Relaxed structures: BeCu2GeS4

In BeCu2GeS4, a fraction x of the Ge atoms was replaced by Sn. Every composition used one cell of 16 atoms with 2 of these sites, and the atoms and the lattice relaxed.

BeCu2GeS4 (C2), relaxed in r2SCAN (VASP):
{"group": "C2", "cell": {"a": 7.368, "b": 10.096, "c": 5.21, "beta": 135.0}, "sites": [["Be", "2a", 0, 0.5001, 0], ["Cu", "2a", 0, 0.9998, 0], ["Cu", "2b", 0, 0.7498, 0.5], ["Ge", "2b", 0, 0.2501, 0.5], ["S", "4c", 0.2333, 0.3806, 0.9938], ["S", "4c", 0.2397, 0.6194, 0.473]]}

BeCu2GeS4 (started in C2), relaxed in PBEsol (GPAW) (doubtful: it relaxed to a cell whose proportions differ from the given one's by over 8%):
{"group": "I-4", "cell": {"a": 5.184, "c": 10.09}, "sites": [["Be", "2b", 0, 0, 0.5], ["Cu", "2a", 0, 0, 0], ["Cu", "2c", 0, 0.5, 0.25], ["Ge", "2d", 0, 0.5, 0.75], ["S", "8g", 0.2364, 0.7624, 0.6185]]}

BeCu2GeS4 (started in C2), relaxed in PBEsol+U (VASP):
{"group": "I-4", "cell": {"a": 5.179, "c": 10.029}, "sites": [["Be", "2a", 0, 0, 0], ["Cu", "2b", 0, 0, 0.5], ["Cu", "2c", 0, 0.5, 0.25], ["Ge", "2d", 0, 0.5, 0.75], ["S", "8g", 0.2348, 0.2385, 0.8813]]}

Be2Cu4SnGeS8 (C2), relaxed in PBEsol (GPAW) (doubtful: it relaxed to a cell whose proportions differ from the given one's by over 8%):
{"group": "C2", "cell": {"a": 7.393, "b": 10.253, "c": 7.395, "beta": 90.03}, "sites": [["Be", "4c", 0.2479, 0.7499, 0.2555], ["Cu", "2a", 0, 0.4979, 0], ["Cu", "2b", 0, 0.0025, 0.5], ["Cu", "4c", 0.2463, 0.2499, 0.2533], ["Ge", "2b", 0, 0.4993, 0.5], ["S", "4c", 0.0122, 0.8625, 0.2644], ["S", "4c", 0.0144, 0.3685, 0.7488], ["S", "4c", 0.2374, 0.6402, 0.0147], ["S", "4c", 0.2499, 0.129, 0.5121], ["Sn", "2a", 0, 0.0004, 0]]}

Be2Cu4SnGeS8 (C2), relaxed in PBEsol+U (VASP):
{"group": "C2", "cell": {"a": 7.386, "b": 10.203, "c": 7.39, "beta": 90.02}, "sites": [["Be", "4c", 0.2477, 0.7499, 0.2559], ["Cu", "2a", 0, 0.4982, 0], ["Cu", "2b", 0, 0.0023, 0.5], ["Cu", "4c", 0.2467, 0.2499, 0.2532], ["Ge", "2b", 0, 0.4992, 0.5], ["S", "4c", 0.0124, 0.8626, 0.2641], ["S", "4c", 0.0148, 0.3687, 0.7473], ["S", "4c", 0.2379, 0.6405, 0.0152], ["S", "4c", 0.2487, 0.6284, 0.4877], ["Sn", "2a", 0, 0.0005, 0]]}

BeCu2SnS4 (C2), relaxed in r2SCAN (VASP):
{"group": "C2", "cell": {"a": 7.502, "b": 10.436, "c": 5.306, "beta": 134.98}, "sites": [["Be", "2a", 0, 0.4998, 0], ["Cu", "2a", 0, 0.0004, 0], ["Cu", "2b", 0, 0.2503, 0.5], ["S", "4c", 0.2242, 0.3866, 0.9774], ["S", "4c", 0.2469, 0.6132, 0.4707], ["Sn", "2b", 0, 0.7498, 0.5]]}

BeCu2SnS4 (started in C2), relaxed in PBEsol (GPAW) (doubtful: it relaxed to a cell whose proportions differ from the given one's by over 8%):
{"group": "I-4", "cell": {"a": 5.275, "c": 10.4}, "sites": [["Be", "2b", 0, 0, 0.5], ["Cu", "2a", 0, 0, 0], ["Cu", "2c", 0, 0.5, 0.25], ["S", "8g", 0.2228, 0.2496, 0.3875], ["Sn", "2d", 0, 0.5, 0.75]]}
